Relaxed surfaces of BiGaTeO6 (P-31c)

Miller indices refer to the conventional cell with roughly a = 5.2 Å, c = 10.0 Å. A slab's termination, or an adsorbate's site, needn't be the most stable one. Unless it was free, the lattice is the bulk crystal's, which may come from another functional.

A (0001) slab (8 Bi, 8 Ga, 48 O and 8 Te atoms), relaxed in r2SCAN+rVV10:
72
Lattice="5.1552 0 0 0 8.9291 0 0 0 34.3701" pbc="T T F"
Bi 0.013 8.886 7.604
O 1.848 0.007 8.623
O 4.168 1.519 8.613
O 1.592 2.658 8.574
O 4.505 4.517 8.649
O 1.527 6.277 8.596
O 4.206 7.366 8.662
Ga 0.02 3.034 9.636
Te 2.519 1.527 9.736
Te 0.032 5.912 9.68
Ga 2.529 7.392 9.776
O 3.19 0.039 10.741
O 3.528 2.794 10.726
O 0.944 1.637 10.817
O 0.723 4.497 10.811
O 3.582 6.116 10.766
O 0.884 7.254 10.842
Bi 2.578 4.483 12.19
Bi 5.154 8.913 12.221
O 4.223 1.686 13.622
O 1.598 2.837 13.622
O 4.499 4.439 13.638
O 1.653 6.123 13.618
O 4.167 7.276 13.619
O 1.903 8.89 13.599
Ga 2.578 1.494 14.686
Te 0.003 2.981 14.699
Ga 5.155 5.947 14.705
Te 2.575 7.436 14.691
O 0.93 1.668 15.764
O 3.564 2.825 15.78
O 0.671 4.43 15.79
O 3.502 6.14 15.777
O 0.981 7.291 15.761
O 3.237 8.9 15.75
Bi 5.15 0.008 17.188
Bi 2.583 4.457 17.182
O 1.906 0.035 18.58
O 4.169 1.64 18.59
O 1.647 2.797 18.606
O 4.496 4.494 18.62
O 1.597 6.103 18.609
O 4.231 7.253 18.593
Te 2.575 1.484 19.671
Ga 0 2.97 19.684
Te 0.003 5.957 19.679
Ga 2.578 7.446 19.665
O 3.234 0.025 20.732
O 0.98 1.627 20.748
O 3.51 2.778 20.748
O 0.674 4.504 20.771
O 3.566 6.117 20.751
O 0.924 7.271 20.752
Bi 2.579 4.481 22.149
Bi 5.154 8.91 22.18
O 1.693 6.139 23.528
O 4.204 1.671 23.644
O 1.634 2.828 23.553
O 4.543 4.425 23.629
O 4.151 7.277 23.604
O 1.855 8.896 23.559
Te 0.059 2.937 24.634
Ga 0.048 6.002 24.594
Ga 2.557 1.43 24.734
Te 2.546 7.482 24.69
O 0.73 4.457 25.747
O 3.527 6.028 25.708
O 3.228 8.877 25.721
O 0.986 1.807 25.796
O 3.565 2.945 25.758
O 1.051 7.116 25.774
Bi 2.565 4.508 26.766

A (0001) slab (4 Bi, 4 Ga, 24 O and 4 Te atoms), relaxed in r2SCAN+rVV10 with the first 18 atoms held:
36
Lattice="5.1552 0 0 -2.5776 4.4645 0 0 0 32.9564" pbc="T T F"
O 1.912 0.032 12.208
O 4.171 1.64 12.208
O 1.65 2.793 12.208
Te 2.578 1.488 13.283
Ga 0 2.976 13.283
O 3.243 0.032 14.358
O 0.984 1.64 14.358
O 3.506 2.793 14.358
Bi 0 0 15.771
O -0.928 1.672 17.185
O 1.594 2.825 17.185
O -0.666 4.432 17.185
Ga 2.578 1.488 18.26
Te 0 2.976 18.26
O 0.928 1.672 19.335
O -1.594 2.825 19.335
O 0.666 4.432 19.335
Bi 0 0 20.749
O -0.909 1.627 7.56
O 1.623 2.864 7.56
O -0.714 4.438 7.56
Ga 2.578 1.488 8.371
Te 0 2.976 8.442
O 0.911 1.65 9.669
O -1.604 2.85 9.669
O 0.693 4.429 9.669
Bi 0 0 10.712
O -0.937 1.67 22.191
O 1.599 2.818 22.191
O -0.663 4.44 22.191
Te 2.578 1.488 23.216
Ga 0 2.976 23.32
O 0.745 1.591 24.514
O -1.572 3.024 24.514
O 0.827 4.314 24.514
Bi 0 0 25.58

A (10-12) slab (8 Bi, 8 Ga, 48 O and 8 Te atoms), relaxed in r2SCAN+rVV10:
72
Lattice="5.1552 0 0 0 13.3728 0 0 0 26.7487" pbc="T T F"
O 4.097 3.88 7.351
O 1.46 10.28 7.4
O 3.124 6.438 7.635
O 0.59 13.014 7.559
O 1.618 3.122 7.948
Te 2.635 4.725 8.148
O 4.129 9.639 8.112
Ga 0.009 11.371 8.085
Bi 2.309 0.556 8.219
Bi 0.009 7.48 8.39
O 3.369 11.968 8.663
O 0.928 5.387 8.791
Ga 0.006 3.579 8.903
Te 2.511 10.233 8.943
O 4.559 1.764 9.305
O 1.896 8.431 9.364
O 3.49 4.49 9.81
O 0.953 11.109 9.774
O 1.738 0.647 10.371
O 4.399 7.353 10.44
O 0.794 3.336 10.714
O 3.295 10.059 10.698
Te 0.123 1.543 11.032
Ga 2.681 8.22 11.115
O 4.383 13.214 11.379
O 1.727 6.481 11.487
Bi 0.02 11.021 11.807
Bi 2.567 4.275 11.893
O 3.732 2.199 11.989
O 1.072 8.868 12.04
Ga 2.719 0.516 12.173
Te 0.117 7.213 12.235
O 4.506 5.502 12.619
O 1.932 12.153 12.65
O 1.127 1.513 12.665
O 3.704 8.174 12.734
O 4.029 11.077 14.015
O 3.227 0.377 14.13
O 1.45 4.366 14.084
O 0.645 7.099 14.099
Te 2.461 12.039 14.513
Ga 5.013 5.363 14.576
O 1.505 10.384 14.708
O 4.001 3.68 14.76
Bi 0.01 1.603 14.856
Bi 2.558 8.231 14.942
O 0.851 12.77 15.261
O 3.35 6.037 15.369
Ga 5.052 11.032 15.634
Te 2.454 4.335 15.716
O 1.784 2.543 16.034
O 4.438 9.192 16.051
O 3.333 11.898 16.309
O 0.839 5.231 16.378
O 4.242 1.388 16.938
O 1.625 8.142 16.974
O 3.174 4.115 17.443
O 0.682 10.821 17.385
Ga 2.571 2.3 17.846
Te 0.066 9.018 17.805
O 1.65 0.492 17.958
O 4.364 7.283 18.085
Bi 2.569 11.772 18.359
Bi 0.269 5.322 18.53
Te 5.098 1.154 18.6
O 3.603 9.612 18.637
Ga 2.569 7.88 18.664
O 0.96 2.756 18.801
O 4.609 12.814 19.113
O 1.988 6.238 19.19
O 1.118 8.971 19.348
O 3.635 1.999 19.398

A (10-10) slab (6 Bi, 6 Ga, 36 O and 6 Te atoms), relaxed in r2SCAN+rVV10:
54
Lattice="5.1552 0 0 0 9.955 0 0 0 29.3418" pbc="T T F"
O 4.112 1.55 7.343
O 1.043 3.427 7.343
Ga 2.578 2.489 7.628
O 1.517 1.269 8.636
O 3.638 3.708 8.636
Te 0 2.489 8.663
O 4.4 1.474 10.127
O 0.755 3.504 10.127
Bi 2.644 5.071 10.325
Bi 2.511 9.861 10.325
O 4.433 6.327 10.39
O 0.722 8.606 10.39
Ga 0 2.489 11.586
Te 0 7.466 11.705
O 1.69 1.35 11.786
O 3.465 3.627 11.786
O 1.602 6.362 11.949
O 3.553 8.57 11.949
O 4.189 1.461 12.953
O 0.966 3.516 12.953
Te 2.578 2.489 13.116
O 4.236 6.435 13.096
O 0.92 8.497 13.096
Ga 2.578 7.466 13.256
O 1.932 1.391 14.546
O 3.223 3.586 14.546
Bi 0 0 14.671
Bi 0 4.978 14.671
O 1.932 6.369 14.796
O 3.223 8.564 14.796
Ga 2.578 2.489 16.086
O 4.236 1.458 16.246
O 0.92 3.52 16.246
Te 2.578 7.466 16.225
O 4.189 6.439 16.389
O 0.966 8.494 16.389
O 1.602 1.385 17.392
O 3.553 3.593 17.392
Te 0 2.489 17.637
O 1.69 6.328 17.555
O 3.465 8.605 17.555
Ga 0 7.466 17.756
Bi 2.644 0.094 19.017
O 4.433 1.349 18.951
O 0.722 3.628 18.951
Bi 2.511 4.884 19.017
O 4.4 6.451 19.214
O 0.755 8.481 19.214
O 1.517 6.247 20.706
Te 0 7.466 20.678
O 3.638 8.686 20.706
Ga 2.578 7.466 21.714
O 4.112 6.528 21.998
O 1.043 8.405 21.998

A (11-24) slab (12 Bi, 12 Ga, 72 O and 12 Te atoms), relaxed in r2SCAN+rVV10:
108
Lattice="8.9291 0 0 0 14.332 0 0 0 24.0339" pbc="T T F"
O 4.552 5.909 6.927
O 4.377 13.075 6.927
O 2.292 3.438 7.039
O 6.637 10.604 7.039
O 1.802 6.308 7.342
O 7.127 13.474 7.342
O 7.043 6.726 7.533
O 1.886 13.892 7.533
Te 3.091 4.975 7.644
Te 5.838 12.141 7.644
Bi 4.173 1.724 7.704
O 7.305 3.734 7.682
Bi 4.756 8.89 7.704
O 1.624 10.9 7.682
Ga 6.083 5.061 7.809
Ga 2.846 12.227 7.809
O 4.581 3.768 8.207
O 4.348 10.934 8.207
O 8.896 1.078 8.918
O 0.033 8.244 8.918
O 5.862 1.235 9.098
Bi 8.768 3.462 9.088
Ga 1.496 6.941 9.137
O 3.067 8.401 9.098
Bi 0.161 10.628 9.088
Ga 7.433 14.107 9.137
O 2.769 1.464 9.275
Te 7.441 7.107 9.324
O 6.16 8.63 9.275
Te 1.488 14.273 9.324
O 2.841 5.424 9.458
O 6.088 12.59 9.458
O 6.05 5.747 9.647
O 8.832 5.811 9.606
O 2.879 12.913 9.647
O 0.097 12.977 9.606
O 7.307 3.085 10.764
O 1.622 10.251 10.764
O 4.528 2.978 10.879
O 4.401 10.144 10.879
O 7.188 0.236 11.012
Te 5.938 1.685 11.011
O 1.741 7.402 11.012
Te 2.991 8.851 11.011
O 1.596 0.402 11.2
O 1.779 3.272 11.196
Bi 4.412 5.323 11.235
O 7.333 7.568 11.2
O 7.15 10.438 11.196
Bi 4.517 12.489 11.235
Ga 2.988 1.803 11.274
Ga 5.941 8.969 11.274
O 4.448 0.519 11.425
O 4.481 7.685 11.425
O 8.913 4.793 12.609
O 0.016 11.959 12.609
O 6.244 2.04 12.838
Ga 7.453 3.509 12.76
O 6.061 4.91 12.834
Bi 0.053 7.155 12.799
O 2.685 9.206 12.838
Ga 1.476 10.675 12.76
O 2.868 12.076 12.834
Bi 8.876 14.321 12.799
Te 1.473 3.627 13.023
O 2.723 5.076 13.022
Te 7.456 10.793 13.023
O 6.206 12.242 13.022
O 0.063 2.334 13.155
O 8.866 9.5 13.155
O 2.843 2.227 13.27
O 6.086 9.393 13.27
O 4.561 6.667 14.428
O 7.344 6.731 14.387
O 4.368 13.833 14.428
O 1.585 13.897 14.387
O 1.624 7.054 14.576
O 7.305 14.22 14.576
Te 5.952 5.37 14.71
Te 2.977 12.536 14.71
O 7.233 3.847 14.759
O 1.696 11.013 14.759
Bi 4.304 1.85 14.946
O 1.398 4.076 14.936
Ga 2.969 5.537 14.897
Bi 4.625 9.016 14.946
O 7.532 11.242 14.936
Ga 5.96 12.703 14.897
O 4.432 4.233 15.116
O 4.497 11.399 15.116
O 0.117 1.543 15.827
O 8.812 8.709 15.827
Ga 1.619 0.251 16.225
Ga 7.31 7.417 16.225
Bi 8.638 3.588 16.33
Bi 0.292 10.754 16.33
Te 7.555 0.337 16.39
O 2.84 1.578 16.352
Te 1.374 7.503 16.39
O 6.089 8.744 16.352
O 6.351 5.751 16.501
O 2.578 12.917 16.501
O 2.662 6.17 16.692
O 6.267 13.336 16.692
O 6.757 1.874 16.995
O 2.173 9.04 16.995
O 8.842 6.568 17.107
O 0.087 13.734 17.107
